Relaxed point defects in AuPd2Se6 (R-3)

Each is one defect in a periodic cell, named by the atoms that it adds and removes. Nearby atoms may have rearranged, and its site needn't be the most stable one. Unless it was free, the lattice is the bulk crystal's, which may come from another functional.

One Se vacancy (Au7Pd14Se41), relaxed in r2SCAN+rVV10:
62
Lattice="3.2925 9.5048 -4.8118 9.8776 1.901 4.8118 6.5851 -7.6038 -4.8118" pbc="T T T"
Au 9.81 1.917 -9.503
Se 11.403 0.363 -6.6
Se 7.852 1.546 -6.271
Se 14.354 1.804 -6.211
Se 10.938 3.867 -6.059
Se 7.599 5.664 -6.059
Se 7.751 -2.074 -6.015
Pd 13.227 0.053 -4.912
Pd 9.906 1.851 -4.891
Au 9.963 -1.987 -4.793
Pd 6.689 -0.132 -4.821
Pd 16.345 1.991 -4.81
Au 6.538 3.734 -4.831
Au 13.126 3.898 -4.762
Pd 9.756 5.746 -4.756
Pd 6.605 -3.873 -4.684
Pd 6.478 7.613 -4.68
Se 12.183 -1.844 -3.632
Se 5.505 1.781 -3.609
Se 8.939 -0.052 -3.541
Se 11.999 1.957 -3.541
Se 8.705 3.795 -3.516
Se 5.365 -5.656 -3.449
Se 15.247 0.198 -3.45
Se 18.448 2.034 -3.422
Se 15.244 4.026 -3.364
Se 8.575 7.515 -3.385
Se 8.672 -4.15 -3.292
Se 5.766 -1.911 -3.33
Se 5.234 5.963 -3.26
Se 11.855 6.074 -3.335
Se 10.725 -0.055 -1.465
Se 11.161 3.558 -1.521
Se 13.855 -5.657 -1.414
Se 14.375 1.728 -1.385
Se 7.748 2.084 -1.446
Se 14.305 5.556 -1.402
Se 7.811 5.706 -1.41
Se 11.109 7.573 -1.387
Se 7.462 -1.884 -1.35
Se 4.459 3.748 -1.256
Se 10.863 -3.674 -1.223
Se 14.323 -1.949 -1.234
Se 4.207 -0.013 -1.136
Se 1.072 1.817 -1.141
Se 14.235 9.534 -1.141
Pd 9.892 1.908 -0.142
Pd 13.213 3.711 -0.098
Pd 6.67 3.846 -0.065
Au 9.978 5.707 -0.075
Pd 13.07 -3.738 0.029
Pd 9.777 -1.798 0.02
Au 13.188 -0.038 -0.025
Au 6.506 0.067 -0.008
Pd 13.167 7.611 0.03
Pd 3.247 1.883 0.079
Se 8.764 0.118 1.207
Se 12.077 1.899 1.189
Se 8.864 3.814 1.185
Se 12.146 5.685 1.235
Se 12.064 -1.829 1.331
Se 5.528 2.008 1.325
